Relaxed surfaces of MnCu4Sn (F-43m)

Miller indices refer to the conventional cell with roughly a = 6.9 Å. A slab's termination, or an adsorbate's site, needn't be the most stable one. Unless it was free, the lattice is the bulk crystal's, which may come from another functional.

A (111) slab (16 Cu, 4 Mn and 4 Sn atoms, net moment 0.1 μB), relaxed in r2SCAN with the first 8 atoms held:
24
Lattice="4.8952 0 0 -2.4476 4.2394 0 0 0 28.7822" pbc="T T F"
Cu 0 2.826 11.652
Mn 2.448 1.413 12.146
Cu 0 1.419 13.642
Cu -1.218 3.53 13.642
Cu 1.218 3.53 13.642
Sn 2.448 1.413 15.14
Cu 0 0 15.652
Mn 0 2.826 16.146
Sn 0 2.826 7.224
Cu 2.448 1.413 7.581
Mn 0 0 8.148
Cu 2.448 0.01 9.638
Cu 1.233 2.115 9.638
Cu 3.662 2.115 9.638
Sn 0 0 11.164
Cu 1.217 0.703 17.657
Cu 3.678 0.703 17.657
Cu 2.448 2.834 17.657
Sn 0 2.826 19.096
Cu 2.448 1.413 19.666
Mn 0 0 20.366
Cu -1.212 2.127 21.611
Cu 1.212 2.127 21.611
Cu 0 4.226 21.611

A (111) slab (32 Cu, 8 Mn and 8 Sn atoms, net moment 1.3 μB), relaxed in r2SCAN with the first 22 atoms held:
48
Lattice="4.8952 0 0 0 8.4788 0 0 0 30.2803" pbc="T T F"
Cu 0 2.826 11.652
Cu 2.448 7.066 11.652
Mn 2.448 1.413 12.146
Mn 0 5.653 12.146
Cu 0 1.419 13.642
Cu 1.218 3.53 13.642
Cu 3.677 3.53 13.642
Cu 2.448 5.659 13.642
Cu 1.229 7.769 13.642
Cu 3.666 7.769 13.642
Sn 2.448 1.413 15.14
Sn 0 5.653 15.14
Cu 0 0 15.652
Cu 2.448 4.239 15.652
Mn 0 2.826 16.146
Mn 2.448 7.066 16.146
Cu 1.218 0.703 17.642
Cu 3.677 0.703 17.642
Cu 2.448 2.832 17.642
Cu 1.229 4.943 17.642
Cu 3.666 4.943 17.642
Cu 0 7.072 17.642
Sn 0 2.782 7.201
Cu 2.448 1.648 7.627
Cu 0 5.407 7.661
Mn 2.448 4.268 8.237
Mn 0 0.028 8.288
Cu 2.448 0.003 9.528
Cu 1.225 6.397 9.532
Cu 3.671 6.397 9.532
Cu 1.23 2.105 9.684
Cu 3.665 2.105 9.684
Cu 0 4.262 9.729
Sn 2.448 4.274 11.177
Sn 0 8.456 11.193
Sn 0 2.803 19.107
Sn 2.448 7.091 19.097
Cu 2.448 1.405 19.658
Cu 0 5.662 19.676
Mn 2.448 4.257 20.051
Mn 0 0.009 20.398
Cu 2.448 0.005 21.6
Cu 1.224 2.168 21.615
Cu 3.671 2.168 21.615
Cu 1.241 6.379 21.636
Cu 3.655 6.379 21.636
Cu 0 4.251 21.713
Sn 2.448 4.292 22.916

A (100) slab (48 Cu, 12 Mn and 12 Sn atoms), relaxed in r2SCAN:
72
Lattice="9.7905 0 0 0 9.7956 0 0 0 24.6671" pbc="T T F"
Mn 4.893 0.007 7.636
Mn 9.788 4.905 7.636
Cu 3.621 2.283 8.137
Cu 6.166 2.283 8.137
Cu 1.268 2.625 8.128
Cu 8.521 2.626 8.133
Cu 1.271 7.18 8.137
Cu 8.516 7.181 8.137
Cu 3.626 7.524 8.133
Cu 6.163 7.522 8.128
Sn 7.553 0.006 8.692
Sn 2.657 4.904 8.692
Sn 7.128 4.895 8.683
Sn 2.232 9.792 8.683
Cu 0.005 1.23 9.677
Cu 4.89 3.669 9.675
Cu 4.9 6.128 9.677
Cu 9.785 8.567 9.675
Cu 4.887 1.247 9.883
Cu 0.011 3.648 9.883
Cu 9.782 6.144 9.883
Cu 4.907 8.546 9.883
Mn 2.446 2.439 10.634
Mn 7.346 2.441 10.63
Mn 2.451 7.339 10.63
Mn 7.341 7.337 10.634
Cu 8.565 0.009 11.437
Cu 3.669 4.907 11.437
Cu 6.124 4.88 11.434
Cu 1.229 9.778 11.434
Cu 6.162 0.011 11.48
Cu 1.266 4.909 11.48
Cu 8.527 4.877 11.479
Cu 3.631 9.775 11.479
Sn 9.773 2.422 12.338
Sn 4.915 2.466 12.337
Sn 4.878 7.319 12.338
Sn 0.02 7.364 12.337
Cu 2.432 1.178 13.19
Cu 7.356 1.216 13.236
Cu 2.465 3.71 13.193
Cu 7.329 3.671 13.231
Cu 2.461 6.114 13.236
Cu 7.328 6.076 13.19
Cu 2.434 8.569 13.231
Cu 7.361 8.608 13.193
Mn 4.9 4.89 14.04
Mn 9.787 4.892 14.023
Mn 0.005 9.787 14.04
Mn 4.892 9.79 14.023
Cu 3.696 2.431 14.79
Cu 1.201 2.451 14.79
Cu 6.096 7.349 14.79
Cu 8.591 7.328 14.79
Cu 6.117 2.441 14.998
Cu 8.571 2.452 14.997
Cu 1.221 7.338 14.998
Cu 3.675 7.35 14.997
Sn 7.347 0.189 15.967
Sn 7.34 4.678 15.986
Sn 2.452 5.087 15.967
Sn 2.445 9.576 15.986
Cu 0.167 1.17 16.533
Cu 4.73 1.168 16.535
Cu 0.17 3.712 16.542
Cu 4.724 3.711 16.54
Cu 5.063 6.068 16.533
Cu 9.626 6.066 16.535
Cu 5.065 8.61 16.542
Cu 9.619 8.609 16.54
Mn 2.448 2.44 17.041
Mn 7.343 7.337 17.041

A (110) slab (40 Cu, 10 Mn and 10 Sn atoms), relaxed in r2SCAN:
60
Lattice="8.4788 0 0 2.8263 8.0002 0 0 0 26.5074" pbc="T T F"
Cu 2.334 1.663 7.404
Cu 7.987 5.663 7.404
Sn 4.334 3.072 8.292
Sn 9.987 7.072 8.292
Cu 8.503 1.51 8.366
Cu 7.096 3.518 8.372
Cu 5.676 5.51 8.366
Cu 4.27 7.518 8.372
Mn 9.826 3.958 8.506
Mn 7 7.958 8.506
Cu 6.304 1.463 9.44
Cu 3.477 5.464 9.44
Cu 2.054 1.456 9.686
Cu 7.707 5.456 9.686
Cu 4.239 1.501 10.787
Cu 2.828 3.502 10.789
Mn 5.594 3.952 10.784
Cu 9.891 5.501 10.787
Cu 8.481 7.502 10.789
Mn 11.246 7.952 10.784
Sn 8.427 2.961 10.88
Sn 5.601 6.961 10.88
Cu 6.34 1.485 11.993
Cu 3.514 5.485 11.993
Cu 2.107 1.492 12.061
Cu 7.759 5.492 12.061
Mn 4.253 0.007 13.254
Cu 8.452 1.464 13.254
Sn 4.223 2.981 13.254
Cu 7.027 3.487 13.254
Mn 1.427 4.007 13.254
Cu 5.626 5.464 13.254
Sn 9.876 6.981 13.254
Cu 4.201 7.487 13.254
Cu 2.107 1.492 14.446
Cu 7.759 5.492 14.446
Cu 6.34 1.485 14.515
Cu 3.514 5.485 14.515
Sn 8.427 2.961 15.627
Sn 5.601 6.961 15.627
Cu 4.239 1.501 15.72
Cu 2.828 3.502 15.718
Mn 5.594 3.952 15.724
Cu 9.891 5.501 15.72
Cu 8.481 7.502 15.718
Mn 11.246 7.952 15.724
Cu 2.054 1.456 16.822
Cu 7.707 5.456 16.822
Cu 6.304 1.463 17.068
Cu 3.477 5.464 17.068
Mn 9.826 3.958 18.001
Mn 7 7.958 18.001
Cu 8.503 1.51 18.141
Cu 7.096 3.518 18.135
Cu 5.676 5.51 18.141
Cu 4.27 7.518 18.135
Sn 4.334 3.072 18.216
Sn 9.987 7.072 18.216
Cu 2.334 1.663 19.103
Cu 7.987 5.663 19.103

A (331) slab (32 Cu, 8 Mn and 8 Sn atoms, net moment 0.2 μB), relaxed in r2SCAN with the first 18 atoms held:
48
Lattice="4.8952 0 0 2.4476 10.6736 0 0 0 27.7731" pbc="T T F"
Mn 0 0.002 11.704
Cu 4.895 4.5 11.906
Sn 4.895 8.986 12.097
Cu 2.448 1.127 12.689
Cu 3.677 6.457 12.696
Cu 6.114 6.457 12.696
Mn 2.448 3.935 13.293
Cu 2.448 8.434 13.495
Sn 4.895 2.246 13.686
Cu 4.895 5.06 14.278
Cu 3.666 10.391 14.285
Cu 6.124 10.391 14.285
Mn 4.895 7.869 14.881
Cu 2.448 1.694 15.084
Sn 2.448 6.179 15.274
Cu 1.229 3.651 15.874
Cu 3.666 3.651 15.874
Cu 2.448 8.994 15.867
Cu 4.894 3.125 7.444
Cu 1.239 5.23 7.943
Cu 3.654 5.229 7.943
Mn 2.446 2.857 8.659
Cu 2.447 7.181 8.762
Sn 4.894 0.968 8.904
Cu 3.669 9.237 9.507
Cu 6.121 9.237 9.509
Cu 4.895 4.009 9.591
Mn 4.894 6.836 9.862
Cu 2.447 0.559 10.208
Sn 2.448 5.065 10.633
Cu 1.219 2.49 11.098
Cu 3.675 2.491 11.098
Cu 2.448 7.855 11.081
Mn 4.895 1.212 16.479
Cu 4.896 5.624 16.67
Sn 4.895 10.166 16.792
Cu 3.679 7.57 17.451
Cu 6.112 7.57 17.452
Cu 2.448 2.363 17.581
Mn 2.448 5.084 18.01
Cu 2.448 9.597 18.157
Sn 4.897 3.397 18.494
Cu 1.214 0.842 19.03
Cu 3.681 0.841 19.03
Cu 4.895 6.133 19.106
Mn 4.896 8.969 19.464
Sn 2.448 7.226 19.958
Cu 2.448 9.813 20.45

A (311) slab (24 Cu, 6 Mn and 6 Sn atoms, net moment 0.1 μB), relaxed in r2SCAN with the first 12 atoms held:
36
Lattice="4.8952 0 0 2.4476 8.124 0 0 0 26.0226" pbc="T T F"
Cu 2.448 3.701 11.315
Sn 4.895 7.381 12.1
Cu 1.218 1.844 12.363
Cu 3.677 1.844 12.363
Cu 2.448 5.905 12.354
Mn 4.895 4.433 12.62
Cu 4.895 0.007 13.402
Sn 2.448 3.688 14.187
Cu 4.895 2.211 14.442
Cu 3.677 6.275 14.451
Cu 6.114 6.275 14.451
Mn 2.448 0.74 14.708
Cu 4.895 3 7.409
Sn 2.448 6.641 7.929
Cu 4.895 5.261 8.086
Cu 1.201 1.063 8.191
Cu 3.694 1.063 8.191
Mn 2.448 3.679 8.424
Cu 4.895 7.403 9.262
Sn 4.895 2.971 10.11
Cu 2.448 1.497 10.231
Cu 3.666 5.528 10.251
Cu 6.124 5.528 10.251
Mn 2.448 8.098 10.525
Cu 4.895 4.441 15.532
Sn 2.448 8.104 16.201
Cu 1.234 2.552 16.546
Cu 3.661 2.552 16.546
Cu 4.895 6.679 16.536
Mn 2.448 5.174 16.787
Cu 2.448 0.797 17.795
Sn 4.895 4.441 18.407
Cu 2.448 3.194 18.57
Cu 3.642 6.97 18.598
Cu 6.149 6.97 18.598
Mn 4.895 1.405 18.706

A (211) slab (64 Cu, 16 Mn and 16 Sn atoms), relaxed in r2SCAN with the first 36 atoms held:
96
Lattice="4.8952 0 0 0 24.0005 0 0 0 24.8754" pbc="T T F"
Mn 2.448 4.002 10.67
Cu 0 5.498 10.664
Sn 2.448 6.996 10.67
Cu 2.448 11.508 10.67
Mn 2.448 16.003 10.67
Cu 0 17.498 10.664
Sn 2.448 18.996 10.67
Cu 2.448 23.509 10.67
Cu 1.218 9.498 11.379
Cu 3.677 9.498 11.379
Cu 1.218 21.498 11.379
Cu 3.677 21.498 11.379
Mn 0 0.002 12.083
Cu 2.448 1.498 12.077
Sn 0 2.996 12.083
Cu 0 7.508 12.083
Mn 0 12.002 12.083
Cu 2.448 13.498 12.077
Sn 0 14.996 12.083
Cu 0 19.509 12.083
Cu 1.229 5.498 12.793
Cu 3.666 5.498 12.793
Cu 1.229 17.498 12.793
Cu 3.666 17.498 12.793
Cu 2.448 3.508 13.496
Mn 2.448 8.002 13.496
Cu 0 9.498 13.49
Sn 2.448 10.996 13.496
Cu 2.448 15.508 13.496
Mn 2.448 20.003 13.496
Cu 0 21.498 13.49
Sn 2.448 22.996 13.496
Cu 1.218 1.498 14.206
Cu 3.677 1.498 14.206
Cu 1.218 13.498 14.206
Cu 3.677 13.498 14.206
Cu 1.206 9.591 7.307
Cu 3.689 9.591 7.307
Cu 1.206 21.592 7.307
Cu 3.689 21.592 7.307
Cu 0 1.436 7.866
Sn 2.448 2.994 7.867
Cu 2.448 7.519 7.854
Cu 0 13.437 7.866
Sn 2.448 14.994 7.867
Cu 2.448 19.519 7.854
Mn 2.448 0.069 8.03
Mn 2.448 12.069 8.03
Cu 1.249 5.487 8.541
Cu 3.646 5.487 8.541
Cu 1.249 17.487 8.541
Cu 3.646 17.487 8.541
Mn 0 7.855 9.052
Mn 0 19.856 9.052
Cu 0 3.516 9.222
Cu 0 15.516 9.222
Cu 2.448 9.461 9.302
Sn 0 11.036 9.278
Cu 2.448 21.461 9.302
Sn 0 23.037 9.278
Cu 1.228 1.538 9.997
Cu 3.667 1.538 9.997
Cu 1.228 13.538 9.997
Cu 3.667 13.538 9.997
Sn 0 6.97 14.803
Sn 0 18.97 14.803
Mn 0 3.971 14.872
Cu 2.448 5.493 14.942
Cu 0 11.493 14.866
Mn 0 15.971 14.872
Cu 2.448 17.493 14.942
Cu 0 23.493 14.866
Cu 1.232 9.461 15.573
Cu 3.663 9.461 15.573
Cu 1.232 21.462 15.573
Cu 3.663 21.462 15.573
Mn 2.448 0.007 16.273
Mn 2.448 12.007 16.273
Cu 0 1.345 16.416
Sn 2.448 2.974 16.412
Cu 2.448 7.537 16.443
Cu 0 13.346 16.416
Sn 2.448 14.974 16.412
Cu 2.448 19.537 16.443
Cu 1.2 5.564 17.061
Cu 3.695 5.564 17.061
Cu 1.2 17.564 17.061
Cu 3.695 17.564 17.061
Cu 0 3.514 17.404
Cu 0 15.514 17.404
Mn 0 7.955 17.499
Mn 0 19.955 17.499
Cu 2.448 9.733 17.668
Sn 0 10.922 17.661
Cu 2.448 21.733 17.668
Sn 0 22.922 17.661
